Relaxed structures from a DFT study of an N vacancy near the interface of Si3N4 on the polar faces of Al0.25Ga0.75N

They can include metastable forms and reference structures, such as a clean host or a free molecule. Learned potentials proposed many of the starting structures, and made any amorphous part.

A periodic cell (Al20Ga55H21N145Si50, charge +2, net moment 1 μB), relaxed in r2SCAN:
291
Lattice="11.4786 0 0 -0.4415 11.4701 0 -0.3003 -0.2072 23.7841" pbc="T T T"
N 10.228 1.203 0.441
N 9.191 4.33 0.636
N -0.005 6.541 0.724
N 4.311 11.038 0.738
N 6.997 1.938 0.753
N 3.865 2.685 0.838
N 6.115 4.994 0.764
N 10.564 9.64 0.833
N 1.648 0.374 0.928
N 3.099 5.768 0.924
N 8.311 7.336 0.934
N 5.246 8.01 0.9
N 2.119 8.842 0.853
N 0.779 3.479 0.953
N 7.477 10.384 0.977
Ga 8.733 2.448 1.254
Al 9.254 10.935 1.307
Ga 6.542 0.237 1.413
Ga 3.373 0.855 1.433
Al 0.426 1.62 1.397
Ga 5.715 3.15 1.413
Ga 1.8 7.004 1.44
Ga 10.125 7.841 1.421
Al 0.846 10.148 1.421
Ga 2.644 4.068 1.524
Ga 10.93 4.805 1.491
Ga 7.854 5.531 1.454
Al 4.765 6.241 1.451
Ga 6.986 8.599 1.547
Ga 3.902 9.298 1.488
N 8.795 2.487 3.246
N 9.231 10.918 3.219
N 0.367 1.715 3.291
N 10.1 7.822 3.345
N 0.866 10.048 3.326
N 6.532 0.179 3.355
N 3.499 0.928 3.375
N 5.675 3.294 3.357
N 2.593 4.031 3.442
N 10.958 4.8 3.373
N 7.837 5.515 3.366
N 4.826 6.3 3.367
N 1.745 7.077 3.406
N 6.95 8.587 3.448
N 3.9 9.296 3.411
Ga 1.699 0.411 3.94
Ga 7.003 1.981 3.941
Ga 10.1 1.214 3.955
Ga 3.921 2.719 4.007
Ga 0.816 3.479 3.999
Ga 9.194 4.25 3.99
Al 6.093 5.032 3.979
Al 3.054 5.804 3.97
Ga -0.031 6.58 4.025
Ga 8.326 7.317 4
Al 5.217 8.056 4.016
Al 2.143 8.834 4.01
Ga 10.552 9.638 3.951
Ga 7.458 10.41 3.969
Ga 4.351 11.116 4.034
N 1.701 0.445 5.9
N 10.099 1.215 5.899
N 6.992 1.942 5.902
N 3.904 2.733 5.939
N 0.782 3.526 5.941
N 9.249 4.283 5.924
N 6.111 5.029 5.86
N 3.006 5.828 5.875
N 8.333 7.344 5.925
N 5.193 8.114 5.891
N 2.168 8.839 5.905
N 10.54 9.644 5.892
N 7.425 10.442 5.916
N -0.027 6.543 5.963
N 4.374 11.114 5.981
Al 6.551 0.199 6.534
Ga 8.761 2.482 6.528
Ga 5.677 3.247 6.543
Ga 2.578 4.034 6.541
Al 10.986 4.786 6.538
Ga 7.871 5.545 6.516
Ga 4.783 6.308 6.531
Al 1.726 7.084 6.507
Ga 10.113 7.863 6.539
Ga 6.976 8.632 6.509
Al 3.898 9.352 6.528
Ga 9.21 10.904 6.549
Ga 3.461 0.949 6.571
Ga 0.389 1.72 6.569
Ga 0.837 10.133 6.561
N 6.538 0.215 8.435
N 10.994 4.788 8.429
N 7.826 5.555 8.446
N 1.73 7.094 8.39
N 6.946 8.625 8.45
N 3.928 9.326 8.417
N 3.426 1.001 8.528
N 0.419 1.697 8.535
N 8.756 2.5 8.464
N 5.635 3.285 8.498
N 2.615 4.003 8.497
N 4.832 6.314 8.484
N 10.107 7.91 8.476
N 0.85 10.193 8.53
N 9.211 10.914 8.495
Ga 9.199 4.312 9.03
Ga -0.038 6.604 9.025
Ga 8.316 7.364 9.017
Al 5.227 8.088 9.034
Ga 10.088 1.234 9.107
Ga 6.979 1.997 9.097
Al 3.904 2.756 9.106
Ga 0.843 3.515 9.135
Al 6.107 5.034 9.06
Ga 3.026 5.815 9.093
Ga 2.158 8.857 9.108
Ga 7.427 10.407 9.081
Ga 4.311 11.134 9.058
Al 1.723 0.458 9.17
Ga 10.559 9.693 9.183
N -0.018 6.657 10.947
N 8.345 7.4 10.928
N 5.217 8.092 10.924
N 10.067 1.308 11.048
N 3.908 2.774 11.009
N 9.191 4.328 10.953
N 6.123 5.016 10.956
N 2.967 5.852 11.041
N 7.427 10.421 11.042
N 4.258 11.061 10.999
N 1.697 0.477 11.101
N 7.033 1.991 11.072
N 0.816 3.505 11.137
N 2.183 8.818 11.074
N 10.557 9.769 11.2
Ga 10.966 4.882 11.509
Ga 6.461 0.175 11.574
Al 0.346 1.719 11.648
Al 8.783 2.591 11.565
Ga 5.672 3.249 11.64
Ga 7.858 5.639 11.567
Ga 4.78 6.282 11.568
Ga 10.101 7.918 11.597
Ga 6.985 8.611 11.566
Al 3.932 9.28 11.587
Ga 3.49 0.983 11.697
Al 1.67 7.085 11.659
Ga 9.129 11.039 11.735
Ga 2.604 4.067 11.764
Ga 0.938 10.137 11.831
H 0.2 1.504 13.224
H 3.834 1.19 13.307
N 6.054 -0.006 13.401
N 8.929 2.969 13.371
N 10.783 5.235 13.438
N 8.062 5.804 13.485
N 4.989 6.131 13.484
N 1.395 7.194 13.534
N 9.998 7.849 13.5
N 6.981 8.311 13.47
N 4.062 8.727 13.542
N 2.948 4.276 13.643
N 5.553 3.181 13.748
N 8.996 0.026 13.772
H -0.033 4.558 13.846
N 1.56 9.898 13.769
Si 9.13 4.593 13.896
H 4.281 9.672 13.907
H 6.525 3.413 13.981
Si 8.404 7.435 14
Si 5.489 7.641 14.04
Si -0.207 6.864 14.096
H 0.397 2.651 14.233
Si 4.534 4.675 14.232
Si 2.371 8.416 14.253
H 9.286 11 14.328
Si 5.526 1.352 14.39
Si 6.933 11.211 14.439
Si 8.788 1.738 14.534
N 0.505 3.393 14.944
Si 0.863 10.688 15.04
N 7.205 1.404 15.101
Si 2.13 3.89 15.065
N 1.475 0.888 15.339
N 10.647 10.669 15.527
N 9.167 4.35 15.569
N 3.311 2.783 15.745
N 8.488 7.862 15.728
N 4.621 0.509 15.771
N 10.034 1.844 15.752
N 5.699 7.671 15.776
N 6.608 10.214 15.761
Si 10.569 3.454 15.949
N -0.37 6.793 15.868
N 4.65 4.881 16.007
N 2.785 8.166 15.952
Si -0.145 0.842 16.113
H 9.048 5.173 16.14
Si 2.96 1.219 16.164
N 1.896 5.256 16.159
Si 7.064 8.633 16.271
Si 9.851 7.608 16.745
Si 4.338 8.02 16.661
N 1.311 10.181 16.682
Si 5.314 10.945 16.724
H 6.32 2.157 16.872
Si 4.429 3.385 16.902
Si 0.461 5.676 16.95
Si 3.339 5.415 17.019
Si -0.335 10.243 17.137
Si 2.569 9.364 17.314
N 4.303 9.65 17.318
N 11.008 4.164 17.424
N 5.614 2.402 17.577
H 6.876 6.298 17.655
N -0.155 0.355 17.844
N 2.5 1.436 17.818
N 10.451 8.888 17.813
N 3.786 6.82 17.944
N 6.922 0.205 17.999
N 9.517 6.469 17.983
N 7.193 8.859 17.974
N 3.331 4.086 18.117
H 1.976 0.674 18.224
N 0.812 6.476 18.502
Si 7.983 6.068 18.598
H 8.597 1.973 18.676
Si 9.802 3.849 18.696
Si 7.463 10.445 18.691
Si 2.457 2.809 18.854
N 8.126 4.401 18.95
Si 5.936 1.319 18.954
N 9.541 2.167 19.004
N 2.195 8.935 18.989
Si 2.273 7.21 19.121
Si 10.396 0.684 19.285
Si 10.716 6.459 19.256
N 9.074 10.639 19.353
Si 6.667 8.238 19.527
Si 10.241 9.265 19.51
Si 4.396 6.474 19.735
N 4.987 0.035 19.751
N 0.97 2.861 19.875
N 10.508 4.887 19.897
N 5.366 5.004 19.999
N 5.055 8.047 20.013
N 3.576 2.429 20.089
N 7.636 6.943 20.067
N 6.716 9.872 20.132
N 6.256 2.552 20.175
Si 7.022 4.084 20.211
N 10.138 7.705 20.271
N 2.183 0.268 20.382
N 0.084 9.849 20.429
Si 1.808 10.001 20.372
Si 3.778 0.815 20.625
Si 4.773 3.46 20.582
Si 4.871 9.833 20.599
Si 0.06 3.996 20.802
Si 1.139 1.465 20.995
H -0.279 10.648 20.963
N 11.005 0.819 21.053
Si 8.787 7.401 21.342
N 3.228 9.834 21.449
Si 7.322 10.152 21.745
N 0.511 7.475 21.887
N 8.382 0.335 21.999
N 7.356 4.309 21.955
H 0.175 8.432 21.963
N 8.299 8.813 22.111
N 10.268 3.053 22.22
N 0.611 4.82 22.221
N 5.591 10.186 22.215
N 4.113 0.939 22.304
N 4.505 3.687 22.267
N 9.485 6.04 22.309
H 7.595 0.85 22.413
Si 9.856 1.196 22.373
N 1.704 2.281 22.438
H 5.536 6.138 22.402
Si 8.928 4.416 22.677
Si 5.787 4.736 22.806
Si -0.29 6.229 22.751
Si 4.087 10.812 22.774
Si 3.475 2.404 22.904
Si 0.492 3.33 23.066
H 1.893 8.593 23.617
H 10.195 9.38 23.594
H 7.982 7.256 23.706
H 4.974 7.858 23.663
H 6.967 10.049 23.781

A periodic cell (Al20Ga55H21N145Si50, charge +2, net moment 1 μB), relaxed in r2SCAN:
291
Lattice="11.4786 0 0 -0.4415 11.4701 0 -0.3003 -0.2072 23.7841" pbc="T T T"
H 7.317 10.259 0.014
N 10.246 1.205 0.45
N 0.057 6.588 0.606
N 9.25 4.34 0.652
N 6.158 4.999 0.743
N 7.022 1.946 0.759
N 2.148 8.862 0.843
N 10.589 9.657 0.821
N 4.321 11.05 0.773
N 1.666 0.388 0.937
N 3.88 2.683 0.856
N 0.811 3.498 0.943
N 3.132 5.771 0.895
N 8.342 7.341 0.933
N 5.275 8.017 0.89
N 7.498 10.393 0.997
Ga 8.757 2.459 1.264
Al 9.274 10.942 1.319
Ga 6.561 0.245 1.421
Al 0.445 1.633 1.403
Ga 5.737 3.158 1.413
Ga 7.889 5.54 1.449
Al 4.799 6.244 1.431
Ga 1.838 7.018 1.403
Ga 10.159 7.85 1.382
Al 0.87 10.161 1.424
Ga 3.385 0.862 1.463
Ga 2.673 4.081 1.525
Ga 10.981 4.847 1.462
Ga 3.928 9.3 1.499
Ga 7.013 8.602 1.551
N 9.252 10.925 3.226
N 0.384 1.73 3.293
N 8.815 2.496 3.25
N 10.986 4.823 3.347
N 10.128 7.828 3.316
N 0.885 10.058 3.327
N 6.549 0.188 3.362
N 3.513 0.936 3.395
N 5.693 3.302 3.355
N 2.613 4.043 3.438
N 7.858 5.522 3.36
N 4.846 6.306 3.353
N 1.767 7.086 3.378
N 3.92 9.3 3.416
N 6.97 8.593 3.45
Ga 7.02 1.991 3.946
Ga 10.571 9.641 3.946
Ga 1.711 0.421 3.951
Ga 10.118 1.222 3.961
Ga 3.938 2.731 4.013
Ga 0.834 3.496 3.994
Ga 9.221 4.263 3.979
Al 6.113 5.04 3.976
Al 3.074 5.816 3.964
Ga -0.006 6.595 4.016
Ga 8.352 7.324 3.99
Al 5.237 8.059 4.016
Al 2.161 8.839 4.006
Ga 7.475 10.417 3.973
Ga 4.368 11.123 4.042
N 1.709 0.453 5.906
N 10.109 1.222 5.902
N 7.002 1.95 5.905
N 3.914 2.743 5.942
N 0.793 3.537 5.934
N 9.265 4.29 5.915
N 6.122 5.036 5.857
N 3.016 5.837 5.868
N 8.349 7.35 5.916
N 5.205 8.118 5.891
N 2.178 8.843 5.901
N 10.55 9.648 5.886
N 7.436 10.449 5.918
N -0.014 6.551 5.953
N 4.384 11.121 5.986
Al 6.56 0.207 6.537
Ga 8.772 2.49 6.529
Ga 5.686 3.255 6.548
Ga 2.587 4.043 6.543
Al 10.997 4.795 6.537
Ga 7.884 5.551 6.511
Ga 4.792 6.312 6.531
Al 1.736 7.09 6.508
Ga 10.125 7.869 6.537
Ga 6.989 8.637 6.508
Al 3.907 9.357 6.528
Ga 3.47 0.958 6.576
Ga 0.398 1.732 6.573
Ga 0.845 10.138 6.561
Ga 9.222 10.91 6.55
N 6.54 0.223 8.436
N 10.997 4.792 8.427
N 7.83 5.557 8.441
N 1.73 7.095 8.391
N 6.951 8.628 8.448
N 3.928 9.331 8.415
N 3.428 1.01 8.532
N 0.421 1.707 8.535
N 8.758 2.505 8.465
N 5.635 3.289 8.501
N 2.616 4.009 8.498
N 4.831 6.315 8.483
N 10.111 7.914 8.471
N 0.85 10.197 8.527
N 9.215 10.919 8.496
Ga 9.203 4.316 9.033
Ga -0.039 6.607 9.029
Ga 8.323 7.366 9.016
Al 5.228 8.09 9.027
Ga 10.092 1.24 9.112
Ga 6.98 2.004 9.102
Al 3.903 2.764 9.12
Ga 0.847 3.523 9.146
Al 6.11 5.036 9.06
Ga 3.024 5.816 9.101
Ga 2.155 8.86 9.107
Ga 7.429 10.415 9.079
Ga 4.311 11.141 9.06
Al 1.722 0.464 9.169
Ga 10.559 9.695 9.187
N -0.03 6.654 10.95
N 8.348 7.398 10.925
N 5.211 8.089 10.911
N 3.897 2.787 11.027
N 9.188 4.327 10.956
N 6.121 5.016 10.954
N 7.419 10.43 11.039
N 4.251 11.066 10.998
N 1.684 0.481 11.091
N 10.066 1.311 11.053
N 7.026 1.999 11.076
N 0.814 3.513 11.148
N 2.956 5.852 11.052
N 2.168 8.818 11.07
N 10.546 9.766 11.204
Ga 10.959 4.882 11.524
Ga 6.983 8.614 11.541
Ga 6.449 0.184 11.578
Al 8.779 2.591 11.57
Ga 7.854 5.639 11.567
Ga 4.773 6.277 11.562
Ga 10.099 7.915 11.616
Al 3.923 9.281 11.565
Ga 3.472 0.985 11.712
Al 0.345 1.725 11.657
Ga 5.663 3.255 11.652
Al 1.652 7.084 11.662
Ga 9.121 11.042 11.737
Ga 2.595 4.076 11.809
Ga 0.926 10.147 11.824
H 0.221 1.528 13.238
H 3.739 1.172 13.302
N 6.05 0.04 13.411
N 8.928 2.963 13.376
N 6.975 8.311 13.432
N 10.772 5.223 13.458
N 8.049 5.794 13.486
N 4.98 6.129 13.475
N 1.359 7.192 13.537
N 9.985 7.832 13.524
N 4.044 8.738 13.5
N 2.917 4.32 13.705
N 8.991 0.031 13.774
N 5.534 3.194 13.782
N 1.529 9.91 13.752
H -0.042 4.547 13.863
Si 9.118 4.586 13.908
H 4.258 9.679 13.876
H 6.506 3.444 14.001
Si 8.378 7.43 13.993
Si 5.477 7.652 13.99
Si -0.227 6.847 14.138
Si 2.343 8.427 14.214
H 0.44 2.679 14.287
Si 4.512 4.702 14.277
H 9.281 11.001 14.333
Si 5.559 1.387 14.429
Si 6.93 11.218 14.441
Si 8.797 1.739 14.545
N 0.515 3.418 15.004
Si 0.837 10.672 15.044
N 7.22 1.408 15.134
Si 2.126 3.951 15.155
N 1.473 0.864 15.384
N 10.612 10.672 15.508
N 9.151 4.331 15.579
N 5.677 7.677 15.707
N 8.436 7.853 15.715
N 6.596 10.206 15.748
N 4.618 0.542 15.77
N 10.042 1.841 15.766
N 3.294 2.816 15.799
N -0.42 6.746 15.937
N 2.754 8.174 15.881
Si 10.561 3.454 15.97
Si -0.151 0.824 16.137
N 4.622 4.907 16.056
Si 2.955 1.244 16.187
H 8.991 5.128 16.178
N 1.882 5.283 16.31
Si 7.016 8.616 16.264
Si 4.314 8.027 16.567
N 1.231 10.101 16.681
Si 5.287 10.932 16.694
Si 9.743 7.534 16.767
H 6.298 2.166 16.918
Si 4.415 3.415 16.958
Si 0.414 5.663 17.06
Si -0.412 10.183 17.108
Si 3.359 5.478 17.151
N 4.253 9.654 17.239
Si 2.526 9.319 17.268
N 10.965 4.141 17.468
N 5.583 2.385 17.622
H 6.636 6.164 17.66
N 2.482 1.448 17.843
N 10.368 8.831 17.792
N -0.184 0.292 17.852
N 3.887 6.927 17.869
N 6.887 0.141 17.991
N 9.266 6.392 17.965
N 7.081 8.802 17.983
H 1.926 0.695 18.226
N 3.347 4.109 18.201
H 8.596 1.857 18.591
Si 7.723 5.933 18.615
Si 9.73 3.769 18.68
N 0.544 6.421 18.708
Si 7.416 10.377 18.701
Si 5.912 1.234 18.935
Si 2.461 2.817 18.897
N 8.066 4.267 18.907
N 9.501 2.086 19.005
N 2.314 8.975 19.026
Si 10.373 0.621 19.291
Si 10.371 6.377 19.282
Si 3.482 7.668 19.339
N 9.034 10.595 19.355
Si 6.493 8.191 19.535
Si 10.156 9.21 19.479
N 4.921 0.003 19.74
N 0.929 2.831 19.887
N 10.326 4.79 19.948
N 5.632 4.679 19.979
N 4.86 8.279 20.032
N 3.576 2.406 20.127
Si 1.504 6.81 20.078
N 7.406 6.86 20.101
N 6.314 2.318 20.233
N 9.874 7.708 20.21
N 6.696 9.839 20.16
Si 7.132 3.839 20.272
N 2.138 0.267 20.375
N 0.074 9.735 20.403
Si 1.801 10.028 20.376
Si 3.736 0.792 20.645
Si 4.852 3.325 20.648
Si 4.858 9.945 20.634
Si -0.077 3.892 20.805
Si 1.11 1.444 21.005
H -0.308 10.491 20.991
N 10.99 0.76 21.064
Si 8.624 7.373 21.335
H 0.283 8.172 21.398
N 3.171 9.873 21.508
N 0.693 7.239 21.56
Si 7.281 10.125 21.77
N 8.384 0.292 22.039
N 7.451 4.14 21.998
N 0.619 4.76 22.145
N 10.306 3.016 22.217
N 8.175 8.748 22.183
N 5.562 10.238 22.242
N 4.095 0.925 22.317
N 4.556 3.628 22.303
H 5.646 6.036 22.265
N 9.497 6.043 22.283
Si 9.86 1.15 22.391
N 1.718 2.246 22.445
H 7.607 0.809 22.471
Si -0.236 6.201 22.625
Si 8.988 4.398 22.698
Si 5.862 4.668 22.784
Si 4.05 10.814 22.816
Si 3.479 2.385 22.926
Si 0.536 3.309 23.059
H 1.924 8.636 23.607
H 10.238 9.416 23.582
H 7.991 7.295 23.709
H 5.005 7.877 23.654

A periodic cell (Al20Ga55H21N145Si50, charge +3), relaxed in r2SCAN:
291
Lattice="11.4786 0 0 -0.4415 11.4701 0 -0.3003 -0.2072 23.7841" pbc="T T T"
H 7.254 10.273 0
N 10.232 1.213 0.447
N 9.184 4.322 0.641
N -0.012 6.596 0.637
N 6.999 1.942 0.748
N 4.315 11.046 0.74
N 3.868 2.693 0.836
N 6.111 4.996 0.759
N 2.12 8.863 0.838
N 10.565 9.662 0.827
N 1.651 0.393 0.915
N 3.098 5.779 0.896
N 8.306 7.343 0.94
N 5.245 8.019 0.897
N 0.78 3.503 0.954
N 7.478 10.392 0.978
Ga 8.729 2.448 1.276
Al 9.253 10.947 1.315
Ga 6.544 0.246 1.427
Ga 3.374 0.865 1.439
Al 0.43 1.634 1.403
Ga 5.719 3.152 1.421
Al 4.762 6.25 1.448
Ga 1.802 7.019 1.411
Ga 10.117 7.87 1.415
Al 0.846 10.169 1.422
Ga 2.654 4.084 1.526
Ga 10.928 4.832 1.472
Ga 7.847 5.538 1.46
Ga 3.905 9.309 1.496
Ga 6.981 8.609 1.556
N 9.232 10.928 3.222
N 0.369 1.728 3.291
N 8.797 2.494 3.254
N 10.101 7.835 3.334
N 0.867 10.062 3.322
N 6.533 0.189 3.361
N 3.499 0.937 3.376
N 5.677 3.301 3.358
N 2.596 4.044 3.438
N 10.958 4.822 3.351
N 7.836 5.524 3.366
N 4.823 6.309 3.361
N 1.742 7.089 3.379
N 3.9 9.305 3.412
N 6.95 8.596 3.452
Ga 1.7 0.424 3.949
Ga 10.104 1.222 3.962
Ga 7.003 1.99 3.954
Ga 3.921 2.729 4.011
Ga 0.816 3.495 3.995
Ga 9.196 4.263 3.989
Al 6.091 5.041 3.983
Al 3.052 5.818 3.97
Ga -0.029 6.596 4.022
Ga 8.327 7.326 4.002
Al 5.217 8.063 4.02
Al 2.142 8.844 4.007
Ga 10.554 9.649 3.953
Ga 7.46 10.419 3.978
Ga 4.351 11.126 4.041
N 1.703 0.454 5.904
N 10.101 1.223 5.902
N 6.993 1.95 5.909
N 3.905 2.743 5.941
N 0.782 3.538 5.935
N 9.253 4.292 5.92
N 6.111 5.038 5.862
N 3.005 5.84 5.872
N 8.336 7.352 5.924
N 5.194 8.122 5.893
N 2.169 8.847 5.902
N 10.542 9.651 5.892
N 7.427 10.45 5.92
N -0.025 6.553 5.957
N 4.375 11.122 5.985
Al 6.553 0.207 6.54
Ga 8.765 2.491 6.531
Ga 5.678 3.257 6.547
Ga 2.578 4.045 6.541
Al 10.987 4.797 6.539
Ga 7.874 5.553 6.518
Ga 4.783 6.317 6.534
Al 1.726 7.094 6.51
Ga 10.115 7.872 6.541
Ga 6.978 8.639 6.513
Al 3.899 9.359 6.531
Ga 3.462 0.958 6.575
Ga 0.391 1.731 6.571
Ga 0.839 10.141 6.564
Ga 9.213 10.912 6.553
N 6.541 0.221 8.44
N 10.996 4.796 8.43
N 7.83 5.562 8.448
N 1.73 7.102 8.393
N 3.93 9.331 8.42
N 3.429 1.009 8.532
N 0.423 1.705 8.537
N 8.759 2.507 8.466
N 5.638 3.291 8.501
N 2.617 4.011 8.497
N 4.833 6.321 8.487
N 10.109 7.916 8.478
N 6.949 8.63 8.452
N 0.853 10.2 8.533
N 9.214 10.92 8.498
Ga 9.202 4.319 9.034
Ga -0.036 6.611 9.029
Ga 8.319 7.37 9.022
Al 5.231 8.094 9.038
Ga 10.092 1.241 9.109
Ga 6.983 2.003 9.099
Al 3.907 2.764 9.105
Ga 0.845 3.522 9.135
Al 6.11 5.041 9.061
Ga 3.027 5.822 9.094
Ga 2.16 8.863 9.113
Ga 7.431 10.411 9.082
Ga 4.313 11.139 9.056
Al 1.726 0.465 9.171
Ga 10.562 9.699 9.184
N 8.349 7.405 10.935
N 5.223 8.097 10.931
N 3.913 2.779 11.011
N 9.194 4.331 10.96
N 6.127 5.022 10.957
N 2.97 5.857 11.043
N -0.016 6.662 10.954
N 7.433 10.422 11.043
N 4.261 11.066 10.999
N 1.704 0.483 11.111
N 10.072 1.312 11.051
N 7.037 1.994 11.075
N 0.818 3.511 11.139
N 2.186 8.823 11.083
N 10.561 9.773 11.204
Ga 10.969 4.886 11.511
Ga 6.468 0.176 11.569
Al 8.787 2.592 11.568
Ga 5.679 3.256 11.639
Ga 7.861 5.644 11.569
Ga 4.783 6.287 11.567
Ga 10.105 7.923 11.601
Ga 6.991 8.616 11.573
Al 3.937 9.285 11.59
Ga 3.5 0.989 11.68
Al 0.349 1.725 11.651
Al 1.673 7.088 11.662
Ga 9.133 11.043 11.731
Ga 2.605 4.072 11.759
Ga 0.94 10.14 11.833
H 0.203 1.508 13.228
H 3.897 1.211 13.321
N 6.05 -0.03 13.393
N 8.935 2.964 13.379
N 10.785 5.236 13.446
N 8.066 5.805 13.492
N 4.99 6.131 13.486
N 1.399 7.189 13.543
N 10.003 7.853 13.511
N 6.99 8.312 13.485
N 2.95 4.27 13.641
N 4.065 8.727 13.551
N 5.554 3.184 13.743
N 8.993 0.025 13.776
H -0.029 4.556 13.845
N 1.553 9.893 13.784
Si 9.132 4.59 13.896
H 4.286 9.674 13.91
H 6.525 3.406 13.988
Si 8.412 7.432 14.007
Si 5.494 7.638 14.041
Si -0.204 6.864 14.099
H 0.391 2.639 14.232
Si 4.538 4.67 14.223
Si 2.374 8.414 14.255
H 9.274 10.99 14.329
Si 5.491 1.336 14.357
Si 6.926 11.208 14.432
Si 8.775 1.732 14.537
N 0.503 3.38 14.947
N 7.185 1.397 15.09
Si 2.129 3.877 15.055
Si 0.844 10.666 15.057
N 1.451 0.867 15.356
N 9.166 4.345 15.572
N 10.629 10.639 15.57
N 3.303 2.766 15.739
N 8.501 7.856 15.749
N 4.607 0.487 15.767
N 10.021 1.832 15.77
N 5.709 7.661 15.784
N 6.609 10.211 15.759
Si 10.566 3.443 15.945
N -0.367 6.795 15.885
N 4.651 4.866 16.005
N 2.789 8.162 15.959
Si -0.163 0.823 16.131
H 9.055 5.178 16.13
Si 2.949 1.203 16.161
N 1.9 5.245 16.153
Si 7.07 8.635 16.265
Si 4.346 8.016 16.659
N 1.302 10.163 16.701
Si 5.312 10.939 16.713
H 6.307 2.132 16.848
Si 9.862 7.61 16.768
Si 4.427 3.367 16.891
Si 0.469 5.662 16.938
Si 3.345 5.401 17.012
Si -0.334 10.231 17.175
Si 2.579 9.361 17.311
N 4.312 9.642 17.328
N 10.999 4.158 17.425
N 5.612 2.383 17.563
H 6.893 6.306 17.656
N 2.493 1.424 17.818
N -0.159 0.341 17.875
N 3.789 6.809 17.945
N 10.47 8.868 17.891
N 6.937 0.202 18
N 9.533 6.5 18.043
N 7.207 8.866 17.971
N 3.331 4.074 18.113
H 1.959 0.668 18.22
N 0.837 6.447 18.505
H 8.605 1.927 18.634
Si 7.993 6.054 18.598
Si 9.791 3.815 18.688
Si 7.473 10.445 18.693
Si 2.449 2.8 18.845
Si 5.935 1.308 18.94
N 8.121 4.389 18.945
N 9.526 2.142 19.018
N 2.196 8.928 18.993
Si 2.301 7.2 19.098
Si 10.759 6.378 19.247
Si 10.405 0.679 19.316
N 9.089 10.621 19.398
Si 6.676 8.252 19.513
Si 10.271 9.286 19.565
N 4.985 0.023 19.747
Si 4.415 6.464 19.734
N 0.956 2.839 19.873
N 10.49 4.844 19.9
N 5.379 4.999 19.989
N 7.69 6.98 20.045
N 5.076 8.036 20.013
N 3.564 2.429 20.086
N 6.725 9.876 20.135
N 6.238 2.535 20.162
Si 7.016 4.051 20.202
N 2.189 0.263 20.381
Si 1.849 10.01 20.37
N 10.307 7.602 20.456
N 0.115 9.821 20.51
Si 3.786 0.822 20.619
Si 4.763 3.459 20.572
Si 4.88 9.833 20.601
Si 0.03 3.948 20.813
Si 1.15 1.461 21.003
H -0.241 10.63 21.042
N 11.02 0.8 21.072
Si 8.715 7.358 21.39
N -0.077 7.43 21.467
N 3.238 9.816 21.458
H 0.286 8.368 21.627
Si 7.325 10.157 21.75
N 7.327 4.255 21.948
N 8.394 0.328 22.011
N 8.311 8.808 22.104
N 10.274 3.046 22.213
N 0.579 4.847 22.204
N 5.597 10.186 22.216
N 4.112 0.939 22.299
N 4.491 3.692 22.254
N 9.378 5.984 22.314
H 7.612 0.839 22.443
Si 9.869 1.185 22.395
N 1.708 2.303 22.433
H 5.556 6.13 22.388
Si 8.88 4.359 22.686
Si -0.415 6.199 22.686
Si 5.776 4.725 22.805
Si 4.097 10.819 22.784
Si 3.479 2.408 22.906
Si 0.506 3.353 23.074
H 1.926 8.66 23.605
H 10.21 9.405 23.588
H 7.96 7.255 23.714
H 4.975 7.871 23.661
